Relaxed structures from a DFT study of an O vacancy near the interface of amorphous Al2O3 on β-Ga2O3(-201)

They can include metastable forms and reference structures, such as a clean host or a free molecule. Learned potentials proposed many of the starting structures, and made any amorphous part.

A reaction's end (Al48Ga60H2O161, charge +2), relaxed in r2SCAN:
271
Lattice="10.5862 0 0 0.3246 10.5813 0 0 0 25.3893" pbc="T T T"
Al 0.462 9.929 0.03
Ga 5.972 8.676 0.13
Ga 3.681 6.651 0.214
Ga 7.831 0.137 0.422
Ga 9.883 2.248 0.351
Ga 1.69 4.23 0.441
O 3.379 4.851 0.817
O 5.449 6.937 0.787
O 7.605 9.07 1.042
O 0.987 2.668 1.09
O 0.399 5.511 1.075
O 4.766 9.943 1.102
O 9.593 0.463 1.182
O 3.885 1.903 1.233
O 6.208 4.01 1.153
O 8.389 6.129 1.162
O 6.654 1.424 1.261
O 2.614 7.683 1.283
O 10.489 8.485 1.311
O 1.852 10.422 1.312
O 8.818 3.377 1.41
Ga 6.462 5.874 2.011
Ga 4.346 3.751 2.071
Ga 2.083 1.591 2.223
Ga 1.041 7.175 2.232
Ga 8.694 8.015 2.183
Ga 3.217 9.267 2.156
Ga 5.076 0.78 2.405
Ga 7.275 2.887 2.471
Ga 9.386 4.936 2.47
Ga 10.846 10.101 2.627
O 4.946 5.295 3.123
O 2.774 3.196 3.16
O 7.128 7.347 3.16
O 3.326 0.374 3.292
O 5.512 2.511 3.325
O 9.899 6.705 3.257
O 7.67 4.625 3.352
O 2.07 6.027 3.428
O 4.288 8.187 3.423
O 1.496 8.821 3.403
O 0.636 1.063 3.49
O 9.267 9.433 3.466
O 6.454 10.252 3.519
O 8.322 1.76 3.607
O 10.518 3.924 3.576
Ga 3.788 6.487 3.926
Ga 1.664 4.346 4.043
Ga 5.994 8.525 4.002
Ga 7.799 0.091 4.147
Ga 10.013 2.252 4.133
Ga 3.209 0.509 5.138
Ga 9.763 6.871 5.117
Ga 5.391 2.632 5.17
Ga 7.566 4.757 5.19
Ga 1.395 8.943 5.233
O 4.899 0.955 5.739
O 9.263 5.203 5.74
O 7.074 3.079 5.769
O 3.671 6.599 5.848
O 0.848 7.28 5.76
O 3.071 9.433 5.771
O 2.068 1.699 5.944
O 4.237 3.823 5.93
O 1.499 4.474 5.916
O 6.42 5.961 5.924
O 5.877 8.709 5.899
O 7.696 0.251 6
O 9.873 2.37 5.991
O 8.625 8.043 5.957
O 10.811 10.149 5.991
Ga 2.68 3.238 6.928
Ga 4.857 5.382 6.892
Ga 1.919 6.215 6.924
Ga 7.063 7.48 6.936
Ga 4.117 8.343 6.921
Ga 0.523 1.119 6.96
Ga 8.119 2.007 6.996
Ga 10.3 4.121 6.956
Ga 9.246 9.578 6.97
Ga 6.27 10.467 6.967
O 9.328 0.757 8.011
O 6.56 1.431 8.029
O 0.924 2.876 7.967
O 8.751 3.538 8.027
O 3.117 5.004 7.957
O 0.377 5.627 7.998
O 5.291 7.118 7.955
O 2.56 7.751 7.968
O 7.483 9.226 8.003
O 4.747 9.866 8.009
O 1.552 0.064 8.233
O 3.696 2.183 8.193
O 5.89 4.345 8.182
O 8.091 6.418 8.207
O 10.271 8.533 8.245
Ga 3.261 0.487 8.749
Ga 5.381 2.667 8.672
Ga 7.587 4.747 8.748
Ga 9.801 6.828 8.726
Ga 1.405 8.943 8.729
Ga 9.241 0.861 9.849
Ga 0.796 3.012 9.806
Ga 2.976 5.144 9.805
Ga 5.182 7.248 9.802
Ga 7.397 9.327 9.854
O 0.333 1.336 10.425
O 2.475 3.472 10.395
O 4.655 5.595 10.414
O 6.877 7.656 10.395
O 9.054 9.801 10.501
O 3.192 0.619 10.627
O 5.253 2.807 10.563
O 10.22 4.18 10.616
O 7.466 4.835 10.633
O 1.839 6.332 10.64
O 9.694 6.952 10.607
O 1.306 9.072 10.611
O 8.072 1.997 10.732
O 4.094 8.421 10.703
O 6.296 10.53 10.729
Ga 6.38 1.633 11.496
Ga 1.448 0.244 11.555
Ga 3.513 2.4 11.608
Ga 8.684 3.611 11.638
Ga 0.278 5.728 11.615
Ga 7.908 6.565 11.589
Ga 2.477 7.855 11.64
Ga 10.145 8.665 11.615
Ga 5.678 4.543 11.653
Ga 4.759 9.925 11.729
H 7.764 0.022 12.608
O 2.013 1.783 12.639
O 4.133 3.927 12.634
O 8.588 8.096 12.592
O 10.783 10.216 12.603
O 4.805 1.152 12.691
O 6.926 3.228 12.688
O 9.124 5.355 12.685
O 6.315 6.045 12.667
O 2.935 9.598 12.671
O 1.296 4.691 12.835
O 0.695 7.531 12.784
O 9.749 2.545 12.857
O 3.409 6.821 12.957
O 5.851 8.82 12.972
H 7.496 0.362 13.237
Ga 0.875 3.021 13.368
Ga 2.97 5.111 13.441
Ga 5.088 7.226 13.425
Ga 9.609 0.875 13.501
Ga 7.462 8.409 13.922
Al 2.777 9.744 14.433
Al 4.686 1.186 14.504
Al 6.904 3.349 14.492
Al 9.143 5.493 14.481
Al 0.539 7.665 14.615
O 6.359 1.69 14.887
O 4.432 10.148 14.932
O 8.551 3.904 15.015
O 7.885 6.72 14.975
O 1.249 0.294 15.089
O 10.726 5.996 15.102
O 9.063 0.942 15.194
O 0.737 2.942 15.201
O 5.661 4.482 15.153
O 2.876 5.05 15.249
O 2.135 8.273 15.181
O 3.547 2.305 15.336
O 5.346 7.374 15.305
O 9.951 8.791 15.449
O 7.304 9.482 15.367
Al 6.417 6.02 15.813
Al 1.861 1.75 16.004
Al 4.055 3.899 16.092
Al 7.274 0.731 16.165
Al 9.642 2.817 16.227
Al 5.533 9.069 16.21
Al 10.556 10.388 16.189
Al 1.353 5.175 16.447
Al 8.477 8.542 16.716
O 5.606 0.197 17.019
O 7.941 2.341 16.972
Al 2.328 8.335 17
O 0.097 1.42 17.108
O 10.47 4.209 17.19
O 7.005 5.301 17.281
O 1.478 6.801 17.334
O 3.944 9.075 17.266
O 8.7 10.295 17.326
O 2.645 4.17 17.411
O 6.75 8.164 17.413
O 1.051 9.525 17.447
O 2.59 1.066 17.534
O 5.11 3.584 17.648
O 9.294 7.242 17.716
Al 4.076 0.177 17.926
Al 6.974 3.432 18.067
Al 1.063 0.495 18.315
Al 8.199 5.974 18.362
Al 3.804 4.138 18.721
Al 0.345 7.408 18.738
Al 7.767 0.543 18.935
Al 10.201 4.11 18.933
O 8.44 4.27 18.957
O 6.619 1.929 19.135
Al 6.587 8.27 19.192
O 10.681 5.748 19.565
O 2.081 7.904 19.599
O 4.371 0.453 19.664
O 4.158 5.579 19.656
O 7.46 6.795 19.733
O 4.883 8.354 19.73
O 0.467 2.869 19.84
O 7.531 9.627 19.76
O 9.152 0.699 19.924
O 10.29 8.595 19.923
O 1.171 0.176 19.967
O 3.481 2.941 19.976
Al 3.58 7.182 20.142
Al 5.21 2.083 20.28
Al 1.94 3.069 20.819
Al 4.398 9.735 20.816
Al 10.537 1.273 20.942
Al 1.221 9.108 20.869
Al 9.062 9.588 20.919
O 5.81 3.724 20.952
Al 5.017 5.297 21.344
Al 0.315 5.811 21.325
Al 7.977 6.481 21.416
O 1.66 4.656 21.665
O 9.233 5.222 21.836
O 4.07 6.852 21.814
O 2.902 9.416 21.77
O 8.644 8.018 21.938
O 10.605 10.227 21.937
O 5.405 1.47 21.963
O 1.572 1.823 21.954
O 0.902 7.324 21.994
O 6.392 6.237 22.08
O 5.538 9.314 22.087
O 9.501 2.203 22.247
O 8.146 10.547 22.326
Al 6.16 0.064 22.755
Al 5.607 3.129 22.764
O 4.28 4.389 22.753
Al 5.474 7.639 22.841
Al 8.891 3.724 22.91
Al 9.255 0.646 23.239
Al 2.645 4.75 23.174
O 7.191 3.696 23.487
Al 3.098 9.401 23.569
Al 1.737 1.712 23.684
Al 0.978 7.363 23.735
Al 8.622 8.275 23.695
O 6.912 7.953 23.997
O 3.055 0.523 24.097
O 2.057 3.398 24.151
O 2.189 6.124 24.213
O 9.866 7.027 24.239
O 4.262 8.149 24.193
O 1.52 8.944 24.264
O 0.237 1.018 24.363
O 5.272 2.407 24.402
O 9.757 4.137 24.413
O 9.409 9.718 24.41
O 6.201 10.49 24.506
O 8.262 1.664 24.677
Al 4.489 0.963 25.142
Al 6.82 2.871 25.144
Al 9.584 5.647 25.299

A reaction's end (Al48Ga60H2O161, charge +2), relaxed in HSE06:
271
Lattice="10.5862 0 0 0.3246 10.5813 0 0 0 25.3893" pbc="T T T"
Al 0.465 9.923 0.029
Ga 5.97 8.681 0.115
Ga 3.674 6.654 0.211
Ga 7.84 0.139 0.431
Ga 9.879 2.246 0.356
Ga 1.687 4.229 0.437
O 3.375 4.85 0.804
O 5.445 6.942 0.767
O 7.608 9.07 1.022
O 0.99 2.662 1.076
O 6.212 4.006 1.144
O 0.398 5.506 1.069
O 4.763 9.949 1.098
O 9.595 0.462 1.177
O 3.887 1.903 1.23
O 8.392 6.127 1.165
O 6.654 1.428 1.252
O 2.614 7.685 1.285
O 10.489 8.487 1.314
O 1.848 10.421 1.316
O 8.829 3.378 1.421
Ga 6.46 5.886 1.997
Ga 4.345 3.759 2.064
Ga 2.08 1.598 2.225
Ga 1.042 7.184 2.237
Ga 8.694 8.023 2.181
Ga 3.218 9.273 2.151
Ga 5.073 0.792 2.402
Ga 7.277 2.898 2.465
Ga 9.385 4.942 2.474
Ga 10.848 10.107 2.626
O 2.769 3.211 3.148
O 4.943 5.31 3.099
O 7.121 7.361 3.139
O 3.323 0.387 3.29
O 5.515 2.522 3.323
O 9.9 6.711 3.26
O 7.674 4.63 3.357
O 2.076 6.034 3.428
O 4.291 8.193 3.415
O 1.49 8.83 3.407
O 0.627 1.076 3.483
O 9.259 9.45 3.45
O 6.458 10.262 3.509
O 8.322 1.771 3.608
O 10.523 3.931 3.581
Ga 3.793 6.496 3.925
Ga 1.665 4.358 4.047
Ga 5.994 8.538 3.993
Ga 7.797 0.104 4.147
Ga 10.01 2.264 4.14
Ga 3.215 0.521 5.138
Ga 9.778 6.875 5.122
Ga 5.405 2.642 5.172
Ga 7.583 4.759 5.197
Ga 1.403 8.952 5.238
O 4.908 0.966 5.724
O 9.278 5.21 5.743
O 7.088 3.084 5.771
O 3.695 6.605 5.845
O 0.863 7.285 5.752
O 3.082 9.441 5.755
O 4.261 3.831 5.948
O 1.516 4.489 5.922
O 6.444 5.959 5.942
O 5.892 8.71 5.887
O 7.708 0.255 5.999
O 2.084 1.708 5.965
O 9.884 2.384 6.001
O 8.643 8.043 5.966
O 10.822 10.156 6.002
Ga 2.694 3.259 6.935
Ga 4.878 5.392 6.905
Ga 1.928 6.229 6.93
Ga 7.081 7.482 6.938
Ga 4.131 8.351 6.909
Ga 0.524 1.135 6.969
Ga 8.131 2.025 7.015
Ga 10.306 4.142 6.976
Ga 9.256 9.586 6.974
Ga 6.283 10.48 6.954
O 2.563 7.773 7.941
O 9.332 0.775 8.024
O 6.564 1.448 8.016
O 0.936 2.91 7.98
O 8.758 3.565 8.04
O 3.135 5.035 7.966
O 0.378 5.652 8.013
O 5.311 7.136 7.956
O 7.486 9.23 7.992
O 4.751 9.89 7.973
O 1.56 0.073 8.223
O 3.718 2.211 8.201
O 5.915 4.36 8.213
O 8.097 6.43 8.244
O 10.281 8.535 8.244
Ga 3.267 0.51 8.707
Ga 5.404 2.682 8.694
Ga 1.413 8.953 8.725
Ga 7.605 4.761 8.81
Ga 9.802 6.848 8.766
Ga 0.819 3.059 9.819
Ga 3.011 5.186 9.815
Ga 5.221 7.262 9.803
Ga 7.412 9.34 9.835
Ga 9.261 0.879 9.874
O 0.361 1.372 10.392
O 2.508 3.514 10.388
O 4.693 5.62 10.43
O 6.894 7.687 10.447
O 9.064 9.808 10.471
O 3.197 0.653 10.589
O 5.312 2.815 10.592
O 4.08 8.447 10.615
O 1.312 9.081 10.595
O 8.113 2.041 10.741
O 10.266 4.193 10.716
O 7.507 4.848 10.7
O 1.867 6.358 10.661
O 9.694 6.977 10.659
O 6.291 10.561 10.664
Ga 1.446 0.278 11.512
Ga 6.455 1.604 11.499
Ga 3.558 2.463 11.594
Ga 2.512 7.885 11.621
Ga 10.133 8.711 11.644
Ga 4.703 9.976 11.598
Ga 8.742 3.589 11.735
Ga 5.737 4.573 11.666
Ga 0.301 5.785 11.666
Ga 7.933 6.622 11.7
O 2.053 1.848 12.609
O 4.184 3.984 12.643
O 2.925 9.632 12.611
O 10.808 10.255 12.551
O 4.798 1.205 12.668
O 6.369 6.066 12.721
O 8.57 8.186 12.688
O 6.982 3.23 12.758
O 9.15 5.403 12.771
O 0.693 7.559 12.802
O 9.846 2.496 12.938
O 1.378 4.782 12.862
O 5.75 8.97 12.868
H 7.455 0.357 12.966
O 3.516 6.912 12.958
Ga 0.936 3.119 13.346
Ga 5.226 7.318 13.443
Ga 7.455 9.401 13.427
Ga 3.058 5.212 13.452
Ga 10.087 0.866 13.788
H 6.775 1.213 14.006
Al 4.516 1.211 14.427
Al 2.728 9.76 14.357
Al 6.954 3.444 14.538
Al 9.165 5.529 14.569
Al 0.524 7.69 14.617
O 6.338 1.642 14.786
O 1.21 0.414 14.879
O 4.357 10.182 14.906
O 8.593 3.919 15.038
O 0.185 6.017 15.121
O 9.023 0.901 15.24
O 0.727 2.964 15.196
O 5.684 4.483 15.22
O 2.09 8.344 15.179
O 3.517 2.34 15.335
O 2.903 5.081 15.26
O 7.986 6.654 15.308
O 5.341 7.375 15.305
O 7.261 9.503 15.284
O 9.917 8.76 15.493
Al 6.401 6.052 15.924
Al 1.807 1.753 15.975
Al 4.028 3.918 16.12
Al 7.246 0.648 16.231
Al 9.614 2.822 16.224
Al 5.53 9.052 16.164
Al 1.355 5.199 16.447
Al 8.395 8.144 16.403
Al 10.245 10.325 16.449
O 7.812 2.368 16.865
O 5.572 0.191 16.975
Al 2.291 8.37 16.994
O 0.049 1.413 17.108
O 10.472 4.198 17.186
O 3.924 9.078 17.237
O 1.462 6.829 17.331
O 2.63 4.2 17.419
O 6.886 5.269 17.41
O 6.73 8.11 17.351
O 1.011 9.56 17.443
O 8.646 10.313 17.383
O 2.56 1.052 17.476
O 5.052 3.52 17.658
O 9.271 7.151 17.714
Al 4.05 0.162 17.892
Al 6.921 3.413 18.063
Al 1.056 0.52 18.308
Al 8.184 5.907 18.396
Al 3.777 4.123 18.736
Al 0.305 7.372 18.731
Al 10.207 4.084 18.926
O 8.446 4.201 18.933
Al 7.735 0.5 18.991
O 6.607 1.899 19.127
Al 6.605 8.235 19.146
O 4.348 0.437 19.628
O 10.672 5.719 19.57
O 2.081 7.899 19.589
O 4.14 5.562 19.66
O 7.464 6.773 19.743
O 4.895 8.332 19.694
O 0.464 2.84 19.831
O 7.508 9.587 19.782
O 9.133 0.669 19.948
O 10.285 8.572 19.915
O 1.156 0.171 19.952
O 3.453 2.918 19.979
Al 3.58 7.175 20.127
Al 5.186 2.067 20.269
Al 1.919 3.051 20.829
Al 1.223 9.092 20.845
Al 4.406 9.709 20.785
O 5.784 3.707 20.934
Al 9.064 9.556 20.931
Al 10.526 1.247 20.95
Al 5.006 5.287 21.34
Al 0.301 5.793 21.329
Al 7.968 6.469 21.429
O 1.643 4.636 21.667
O 2.906 9.406 21.744
O 9.219 5.203 21.834
O 4.075 6.849 21.796
O 5.405 1.451 21.943
O 8.651 7.996 21.944
O 10.604 10.202 21.932
O 1.551 1.805 21.957
O 0.898 7.3 21.989
O 6.383 6.22 22.084
O 5.531 9.305 22.069
O 9.491 2.183 22.249
O 8.143 10.517 22.339
Al 6.152 0.046 22.749
O 4.266 4.375 22.739
Al 5.593 3.111 22.751
Al 5.468 7.635 22.828
Al 8.877 3.704 22.915
Al 9.252 0.63 23.244
Al 2.635 4.741 23.169
O 7.175 3.668 23.474
Al 3.095 9.394 23.546
Al 1.726 1.705 23.687
Al 0.973 7.357 23.728
Al 8.62 8.277 23.696
O 6.907 7.958 23.98
O 3.043 0.515 24.088
O 2.044 3.393 24.145
O 2.187 6.118 24.203
O 9.863 7.023 24.239
O 4.254 8.144 24.175
O 1.521 8.936 24.254
O 0.23 1.01 24.363
O 5.258 2.391 24.389
O 9.735 4.134 24.412
O 9.414 9.711 24.413
O 6.177 10.48 24.493
O 8.259 1.657 24.679
Al 4.476 0.95 25.138
Al 6.802 2.851 25.137
Al 9.582 5.643 25.301

A reaction's end (Al48Ga60H2O161, charge +2), relaxed in HSE06:
271
Lattice="10.5862 0 0 0.3246 10.5813 0 0 0 25.3893" pbc="T T T"
Al 0.462 9.924 0.025
Ga 5.97 8.679 0.116
Ga 3.673 6.653 0.208
Ga 7.838 0.138 0.426
Ga 9.877 2.247 0.35
Ga 1.685 4.228 0.432
O 3.373 4.85 0.803
O 5.444 6.942 0.769
O 7.606 9.07 1.024
O 0.987 2.663 1.076
O 6.211 4.005 1.144
O 0.395 5.505 1.069
O 4.763 9.946 1.098
O 9.594 0.461 1.175
O 3.885 1.901 1.229
O 8.39 6.125 1.165
O 6.654 1.426 1.253
O 2.614 7.683 1.287
O 10.487 8.486 1.315
O 1.847 10.42 1.314
O 8.829 3.376 1.421
Ga 6.46 5.885 1.996
Ga 4.344 3.757 2.06
Ga 3.217 9.273 2.149
Ga 2.079 1.596 2.221
Ga 1.04 7.183 2.235
Ga 8.693 8.023 2.18
Ga 5.074 0.789 2.399
Ga 7.276 2.896 2.463
Ga 9.385 4.94 2.472
Ga 10.847 10.106 2.623
O 2.769 3.21 3.145
O 4.942 5.308 3.099
O 7.122 7.36 3.141
O 3.324 0.386 3.288
O 5.514 2.521 3.321
O 9.899 6.71 3.26
O 7.673 4.629 3.355
O 2.074 6.035 3.428
O 4.291 8.194 3.417
O 1.49 8.83 3.406
O 0.626 1.074 3.481
O 9.259 9.448 3.453
O 6.456 10.262 3.512
O 8.321 1.77 3.609
O 10.521 3.931 3.582
Ga 3.792 6.496 3.92
Ga 1.665 4.356 4.041
Ga 5.994 8.537 3.993
Ga 7.797 0.103 4.147
Ga 10.01 2.262 4.136
Ga 3.217 0.522 5.135
Ga 9.778 6.877 5.122
Ga 5.406 2.642 5.167
Ga 7.583 4.76 5.194
Ga 1.405 8.954 5.235
O 4.908 0.967 5.727
O 9.277 5.212 5.743
O 7.086 3.086 5.771
O 3.695 6.608 5.842
O 0.862 7.289 5.756
O 3.083 9.443 5.758
O 4.262 3.832 5.943
O 1.516 4.49 5.917
O 6.445 5.963 5.938
O 5.895 8.714 5.891
O 7.707 0.256 6
O 2.083 1.708 5.956
O 9.883 2.381 5.998
O 8.646 8.045 5.973
O 10.823 10.155 6.006
Ga 2.693 3.259 6.926
Ga 4.878 5.395 6.897
Ga 1.933 6.229 6.924
Ga 7.081 7.485 6.939
Ga 4.135 8.354 6.909
Ga 0.527 1.137 6.965
Ga 8.131 2.023 7.011
Ga 10.309 4.139 6.968
Ga 9.256 9.589 6.978
Ga 6.284 10.482 6.957
O 2.568 7.772 7.942
O 9.328 0.773 8.026
O 6.563 1.451 8.019
O 0.936 2.908 7.973
O 8.761 3.561 8.035
O 3.139 5.035 7.96
O 0.383 5.649 8.005
O 5.314 7.141 7.955
O 7.49 9.238 8.005
O 4.755 9.891 7.982
O 1.563 0.074 8.219
O 3.713 2.21 8.189
O 5.915 4.365 8.201
O 8.101 6.43 8.239
O 10.28 8.542 8.255
Ga 3.268 0.512 8.71
Ga 5.396 2.69 8.674
Ga 1.418 8.955 8.715
Ga 7.607 4.758 8.794
Ga 9.809 6.845 8.751
Ga 0.822 3.055 9.815
Ga 3.018 5.184 9.809
Ga 5.232 7.27 9.802
Ga 7.423 9.347 9.85
Ga 9.261 0.884 9.875
O 0.365 1.365 10.381
O 2.509 3.515 10.382
O 4.697 5.629 10.427
O 6.91 7.687 10.44
O 9.072 9.816 10.507
O 3.208 0.654 10.59
O 5.284 2.835 10.566
O 1.874 6.361 10.65
O 9.708 6.969 10.644
O 4.11 8.455 10.64
O 1.329 9.081 10.59
O 10.266 4.184 10.711
O 7.51 4.845 10.681
O 6.337 10.564 10.733
O 8.107 2.029 10.756
Ga 1.456 0.282 11.513
Ga 6.413 1.671 11.502
Ga 3.547 2.46 11.603
Ga 7.95 6.571 11.644
Ga 2.527 7.886 11.613
Ga 10.182 8.707 11.626
Ga 4.723 9.997 11.63
Ga 8.75 3.573 11.749
Ga 5.734 4.577 11.667
Ga 0.31 5.777 11.653
H 7.897 0.17 12.636
O 2.034 1.854 12.589
O 4.179 3.984 12.632
O 2.953 9.63 12.616
O 10.822 10.255 12.554
O 4.81 1.195 12.672
O 6.964 3.234 12.723
O 6.372 6.076 12.702
O 8.616 8.128 12.657
O 9.148 5.375 12.763
O 0.703 7.552 12.793
O 9.852 2.473 12.942
O 1.374 4.779 12.853
O 5.772 8.918 12.89
O 3.484 6.89 12.958
H 7.625 0.488 13.278
Ga 0.928 3.124 13.344
Ga 5.178 7.265 13.445
Ga 3.048 5.186 13.459
Ga 7.428 8.986 13.615
Ga 10.192 0.865 13.83
Al 2.784 9.757 14.369
Al 4.667 1.201 14.479
Al 6.924 3.328 14.534
Al 9.152 5.496 14.571
Al 0.532 7.674 14.617
O 1.269 0.414 14.872
O 6.34 1.668 14.89
O 4.417 10.161 14.916
O 8.567 3.886 15.041
O 10.767 5.996 15.112
O 9.062 0.89 15.234
O 0.742 2.947 15.193
O 5.691 4.477 15.192
O 2.103 8.339 15.17
O 3.545 2.318 15.323
O 2.909 5.064 15.26
O 7.99 6.684 15.275
O 5.358 7.36 15.299
O 7.273 9.471 15.32
O 9.92 8.747 15.486
Al 6.422 6.018 15.896
Al 1.863 1.758 15.965
Al 4.062 3.895 16.102
Al 7.232 0.706 16.181
Al 9.619 2.797 16.236
Al 5.516 9.035 16.199
Al 1.361 5.176 16.447
Al 8.407 8.169 16.467
Al 10.238 10.318 16.457
O 5.589 0.144 17.018
O 7.898 2.332 16.956
Al 2.287 8.354 16.987
O 0.063 1.393 17.108
O 10.474 4.186 17.187
O 3.916 9.06 17.246
O 1.465 6.812 17.325
O 8.627 10.271 17.345
O 2.638 4.172 17.408
O 6.925 5.251 17.383
O 6.725 8.084 17.366
O 1.01 9.541 17.438
O 2.577 1.038 17.476
O 5.074 3.527 17.657
O 9.278 7.144 17.727
Al 4.06 0.148 17.908
Al 6.944 3.403 18.076
Al 1.069 0.505 18.295
Al 8.183 5.904 18.404
Al 3.786 4.116 18.726
Al 0.318 7.364 18.738
Al 10.205 4.08 18.927
Al 7.727 0.499 18.952
O 8.448 4.21 18.964
O 6.595 1.896 19.136
Al 6.596 8.232 19.154
O 4.338 0.433 19.644
O 10.681 5.711 19.571
O 2.075 7.889 19.59
O 4.14 5.557 19.657
O 7.454 6.769 19.746
O 4.886 8.331 19.7
O 0.46 2.835 19.833
O 7.506 9.588 19.769
O 1.152 0.165 19.944
O 9.122 0.662 19.926
O 10.283 8.567 19.913
O 3.455 2.918 19.975
Al 3.576 7.167 20.126
Al 5.183 2.063 20.274
Al 1.919 3.046 20.824
Al 1.215 9.091 20.843
Al 4.396 9.704 20.793
Al 10.516 1.247 20.932
O 5.783 3.704 20.942
Al 9.054 9.56 20.915
Al 5.003 5.283 21.34
Al 0.3 5.787 21.33
Al 7.964 6.465 21.43
O 1.642 4.63 21.667
O 2.896 9.401 21.747
O 9.217 5.203 21.838
O 4.071 6.845 21.796
O 8.644 7.997 21.938
O 10.597 10.205 21.922
O 5.399 1.451 21.951
O 1.55 1.8 21.952
O 0.893 7.296 21.99
O 6.379 6.217 22.087
O 5.524 9.302 22.075
O 9.486 2.182 22.242
O 8.138 10.514 22.335
Al 6.148 0.045 22.748
O 4.265 4.375 22.744
Al 5.591 3.111 22.753
Al 5.464 7.63 22.83
Al 8.875 3.701 22.912
Al 9.25 0.628 23.234
Al 2.632 4.737 23.168
O 7.174 3.668 23.476
Al 3.09 9.389 23.547
Al 1.724 1.701 23.679
Al 0.968 7.353 23.728
Al 8.616 8.278 23.688
O 6.905 7.957 23.981
O 3.041 0.51 24.087
O 2.043 3.388 24.144
O 2.179 6.113 24.205
O 9.857 7.022 24.238
O 4.249 8.137 24.177
O 1.516 8.932 24.255
O 0.228 1.009 24.359
O 5.257 2.391 24.392
O 9.734 4.13 24.412
O 9.411 9.71 24.409
O 6.178 10.479 24.495
O 8.257 1.657 24.677
Al 4.474 0.95 25.136
Al 6.802 2.85 25.136
Al 9.578 5.641 25.298
